Relaxed structures: P-3m1 MgCl2(0001) on R-3m GeSb2Te4(0001)

9 cells of MgCl2(0001) on 7 of GeSb2Te4(0001), with [1-210] along [41-50]; the film is strained by +3.9% and +3.9% in the plane and −2.5% along its normal. The learned potential PET-MAD placed the film on the substrate, for up to three pairs of terminations. DFT then relaxed up to 6 Å on each side of the interface, with the rest of the substrate held and the rest of the film rigid, and the same atoms of each slab alone.

The interface (72 Cl, 14 Ge, 36 Mg, 28 Sb and 56 Te atoms), relaxed in r2SCAN+rVV10:
206
Lattice="-2.1299 11.0674 0 -8.5197 -7.3783 0 0 0 61.44" pbc="T T F"
Te -8.518 -4.918 6.858
Te -6.388 -1.229 6.858
Te -2.128 -1.229 6.858
Te -8.518 2.46 6.858
Te -4.258 2.46 6.858
Te -6.388 6.149 6.858
Te -2.128 6.149 6.858
Sb -8.514 -2.457 8.557
Sb -4.254 -2.457 8.557
Sb -6.384 1.232 8.557
Sb -2.124 1.232 8.557
Sb -8.514 4.921 8.557
Sb -4.254 4.921 8.557
Sb -2.124 8.61 8.557
Te -8.518 -7.376 10.568
Te -6.388 -3.687 10.568
Te -8.518 0.002 10.568
Te -4.258 0.002 10.568
Te -6.388 3.691 10.568
Te -2.129 3.692 10.568
Te -4.259 7.381 10.568
Ge -8.52 -4.919 12.224
Ge -6.39 -1.23 12.224
Ge -2.13 -1.23 12.224
Ge -8.52 2.459 12.224
Ge -4.26 2.459 12.224
Ge -6.39 6.148 12.224
Ge -2.13 6.149 12.224
Te -8.52 -2.459 13.913
Te -4.26 -2.459 13.913
Te -6.39 1.23 13.913
Te -2.13 1.23 13.913
Te -8.52 4.919 13.913
Te -4.26 4.919 13.913
Te -2.13 8.608 13.913
Sb -6.39 -3.689 15.921
Sb -8.52 0 15.921
Sb -4.26 0 15.921
Sb 0 0 15.921
Sb -6.39 3.689 15.921
Sb -2.13 3.689 15.921
Sb -4.26 7.378 15.921
Te -8.52 -4.919 17.622
Te -6.39 -1.23 17.622
Te -2.13 -1.23 17.622
Te -8.52 2.459 17.622
Te -4.26 2.459 17.622
Te -6.39 6.148 17.622
Te -2.13 6.149 17.622
Te -8.52 -2.459 20.577
Te -4.26 -2.459 20.577
Te -6.39 1.23 20.577
Te -2.13 1.23 20.577
Te -8.52 4.919 20.577
Te -4.26 4.919 20.577
Te -2.13 8.608 20.577
Sb -6.39 -3.689 22.277
Sb -8.52 0 22.277
Sb -4.26 0 22.277
Sb 0 0 22.277
Sb -6.39 3.689 22.277
Sb -2.13 3.689 22.277
Sb -4.26 7.378 22.277
Te -8.52 -4.919 24.285
Te -6.39 -1.23 24.285
Te -2.13 -1.23 24.285
Te -8.52 2.459 24.285
Te -4.26 2.459 24.285
Te -6.39 6.148 24.285
Te -2.13 6.149 24.285
Ge -8.52 -2.459 25.974
Ge -4.26 -2.459 25.974
Ge -6.39 1.23 25.974
Ge -2.13 1.23 25.974
Ge -8.52 4.919 25.974
Ge -4.26 4.919 25.974
Ge -2.13 8.608 25.974
Te -8.521 0.001 27.64
Te -4.264 -0.001 27.633
Te -6.392 3.687 27.634
Te -2.129 3.69 27.648
Te -6.392 -3.693 27.653
Te -0.006 0.002 27.652
Te -4.263 7.376 27.651
Sb -2.137 -1.221 29.64
Sb -8.518 2.47 29.649
Sb -4.261 2.462 29.649
Sb -6.394 6.148 29.646
Sb -2.125 6.152 29.641
Sb -8.52 -4.912 29.663
Sb -6.395 -1.224 29.652
Te -4.276 -2.471 31.332
Te -8.508 -2.444 31.35
Te -6.39 1.239 31.35
Te -2.147 1.238 31.346
Te -4.243 4.911 31.329
Te -2.137 8.632 31.32
Te -8.523 4.916 31.351
Cl -6.358 -4.281 34.847
Cl -7.075 -0.62 34.847
Cl -4.227 1.858 34.843
Cl -7.785 3.076 34.849
Cl -3.492 -1.828 34.896
Cl -0.66 0.608 34.859
Cl -1.413 4.306 34.861
Cl -4.956 5.568 34.899
Cl -2.107 7.976 34.915
Mg -8.49 -4.708 36.159
Mg -5.649 -2.24 36.174
Mg -9.2 -1.031 36.193
Mg -2.802 0.22 36.181
Mg -6.36 1.439 36.153
Mg -9.902 2.666 36.19
Mg -3.531 3.899 36.182
Mg -7.08 5.135 36.177
Mg -4.232 7.594 36.237
Cl -7.782 -2.665 37.495
Cl -4.944 -0.187 37.491
Cl -8.474 1.028 37.501
Cl -2.096 2.257 37.495
Cl -5.659 3.484 37.491
Cl -9.196 4.728 37.494
Cl -2.811 5.931 37.527
Cl -6.381 7.19 37.518
Cl -3.509 9.655 37.526
Cl -6.356 -4.294 40.559
Cl -3.517 -1.835 40.559
Cl -7.066 -0.605 40.559
Cl -0.677 0.625 40.559
Cl -4.227 1.854 40.559
Cl -7.776 3.084 40.559
Cl -1.387 4.314 40.559
Cl -4.936 5.543 40.559
Cl -2.097 8.003 40.559
Mg -8.486 -4.704 41.872
Mg -5.646 -2.245 41.872
Mg -9.196 -1.015 41.872
Mg -2.806 0.214 41.872
Mg -6.356 1.444 41.872
Mg -9.906 2.674 41.872
Mg -3.516 3.904 41.872
Mg -7.066 5.133 41.872
Mg -4.226 7.593 41.872
Cl -7.776 -2.655 43.184
Cl -4.936 -0.196 43.184
Cl -8.486 1.034 43.184
Cl -2.096 2.264 43.184
Cl -5.646 3.493 43.184
Cl -9.196 4.723 43.184
Cl -2.806 5.953 43.184
Cl -6.356 7.182 43.184
Cl -3.516 9.642 43.184
Cl -6.356 -4.294 46.259
Cl -3.517 -1.835 46.259
Cl -7.066 -0.605 46.259
Cl -0.677 0.625 46.259
Cl -4.227 1.854 46.259
Cl -7.776 3.084 46.259
Cl -1.387 4.314 46.259
Cl -4.936 5.543 46.259
Cl -2.097 8.003 46.259
Mg -8.486 -4.704 47.572
Mg -5.646 -2.245 47.572
Mg -9.196 -1.015 47.572
Mg -2.806 0.214 47.572
Mg -6.356 1.444 47.572
Mg -9.906 2.674 47.572
Mg -3.516 3.904 47.572
Mg -7.066 5.133 47.572
Mg -4.226 7.593 47.572
Cl -7.776 -2.655 48.884
Cl -4.936 -0.196 48.884
Cl -8.486 1.034 48.884
Cl -2.096 2.264 48.884
Cl -5.646 3.493 48.884
Cl -9.196 4.723 48.884
Cl -2.806 5.953 48.884
Cl -6.356 7.182 48.884
Cl -3.516 9.642 48.884
Cl -6.359 -4.301 51.962
Cl -3.519 -1.842 51.962
Cl -7.069 -0.612 51.962
Cl -0.679 0.618 51.962
Cl -4.229 1.847 51.962
Cl -7.779 3.077 51.962
Cl -1.389 4.307 51.962
Cl -4.939 5.537 51.962
Cl -2.099 7.996 51.962
Mg -8.489 -4.713 53.275
Mg -5.649 -2.254 53.275
Mg -9.199 -1.024 53.275
Mg -2.809 0.205 53.275
Mg -6.359 1.435 53.275
Mg -9.909 2.665 53.275
Mg -3.519 3.895 53.275
Mg -7.069 5.124 53.275
Mg -4.229 7.584 53.275
Cl -7.779 -2.66 54.598
Cl -4.939 -0.201 54.598
Cl -8.489 1.029 54.598
Cl -2.099 2.259 54.598
Cl -5.649 3.488 54.598
Cl -9.199 4.718 54.598
Cl -2.809 5.948 54.598
Cl -6.359 7.178 54.598
Cl -3.519 9.637 54.598

The strained slab of P-3m1 MgCl2(0001) alone (72 Cl and 36 Mg atoms), relaxed in r2SCAN+rVV10:
108
Lattice="-2.1299 11.0674 0 -8.5197 -7.3783 0 0 0 33.6" pbc="T T F"
Cl -6.357 -4.286 6.93
Cl -3.519 -1.827 6.93
Cl -7.069 -0.597 6.93
Cl -0.678 0.633 6.929
Cl -4.229 1.863 6.93
Cl -7.778 3.093 6.931
Cl -1.389 4.321 6.93
Cl -4.939 5.551 6.93
Cl -2.1 8.011 6.931
Mg -8.49 -4.694 8.252
Mg -5.651 -2.235 8.252
Mg -9.2 -1.005 8.252
Mg -2.81 0.225 8.252
Mg -6.361 1.454 8.253
Mg -9.911 2.684 8.251
Mg -3.52 3.914 8.252
Mg -7.07 5.144 8.253
Mg -4.232 7.603 8.252
Cl -7.779 -2.646 9.565
Cl -4.937 -0.186 9.564
Cl -8.489 1.044 9.565
Cl -2.098 2.273 9.565
Cl -5.648 3.503 9.565
Cl -9.198 4.732 9.565
Cl -2.809 5.963 9.564
Cl -6.359 7.192 9.565
Cl -3.518 9.65 9.564
Cl -6.352 -4.291 12.633
Cl -3.512 -1.831 12.633
Cl -7.062 -0.602 12.633
Cl -0.672 0.628 12.633
Cl -4.222 1.858 12.633
Cl -7.772 3.088 12.633
Cl -1.382 4.317 12.633
Cl -4.932 5.547 12.633
Cl -2.092 8.007 12.633
Mg -8.481 -4.701 13.946
Mg -5.641 -2.241 13.946
Mg -9.191 -1.012 13.946
Mg -2.802 0.218 13.946
Mg -6.351 1.448 13.946
Mg -9.901 2.677 13.946
Mg -3.512 3.907 13.946
Mg -7.061 5.137 13.946
Mg -4.221 7.596 13.946
Cl -7.771 -2.652 15.258
Cl -4.931 -0.192 15.258
Cl -8.481 1.037 15.258
Cl -2.092 2.267 15.258
Cl -5.641 3.497 15.258
Cl -9.191 4.727 15.258
Cl -2.802 5.956 15.258
Cl -6.351 7.186 15.258
Cl -3.511 9.645 15.258
Cl -6.352 -4.291 18.333
Cl -3.512 -1.831 18.333
Cl -7.062 -0.602 18.333
Cl -0.672 0.628 18.333
Cl -4.222 1.858 18.333
Cl -7.772 3.088 18.333
Cl -1.382 4.317 18.333
Cl -4.932 5.547 18.333
Cl -2.092 8.007 18.333
Mg -8.481 -4.701 19.646
Mg -5.641 -2.241 19.646
Mg -9.191 -1.012 19.646
Mg -2.802 0.218 19.646
Mg -6.351 1.448 19.646
Mg -9.901 2.677 19.646
Mg -3.512 3.907 19.646
Mg -7.061 5.137 19.646
Mg -4.221 7.596 19.646
Cl -7.771 -2.652 20.958
Cl -4.931 -0.192 20.958
Cl -8.481 1.037 20.958
Cl -2.092 2.267 20.958
Cl -5.641 3.497 20.958
Cl -9.191 4.727 20.958
Cl -2.802 5.956 20.958
Cl -6.351 7.186 20.958
Cl -3.511 9.645 20.958
Cl -6.354 -4.298 24.035
Cl -3.514 -1.838 24.035
Cl -7.064 -0.608 24.035
Cl -0.675 0.621 24.035
Cl -4.224 1.851 24.035
Cl -7.774 3.081 24.035
Cl -1.385 4.31 24.035
Cl -4.934 5.54 24.035
Cl -2.094 8 24.035
Mg -8.484 -4.71 25.348
Mg -5.645 -2.251 25.348
Mg -9.194 -1.021 25.348
Mg -2.805 0.209 25.348
Mg -6.354 1.439 25.348
Mg -9.904 2.668 25.348
Mg -3.515 3.898 25.348
Mg -7.064 5.128 25.348
Mg -4.225 7.587 25.348
Cl -7.774 -2.657 26.671
Cl -4.934 -0.197 26.671
Cl -8.484 1.033 26.671
Cl -2.094 2.262 26.671
Cl -5.644 3.492 26.671
Cl -9.194 4.722 26.671
Cl -2.804 5.951 26.671
Cl -6.354 7.181 26.671
Cl -3.514 9.64 26.671
